Relaxed structures: bilayer InGaS3

The layers stand free in vacuum.

One layer alone (2 Ga, 2 In and 6 S atoms), relaxed in r2SCAN+rVV10:
10
Lattice="3.7574 0 0 0 6.1632 0 0 0 32.4" pbc="T T F"
S 0 1.81 17.454
S 1.879 4.95 18.176
Ga 1.879 2.731 18.425
In 0 6.152 19.404
S 1.879 1.582 20.452
S 0 4.664 21.575
In 1.879 3.069 22.624
Ga 0 5.811 23.602
S 0 1.866 23.851
S 1.879 4.889 24.573
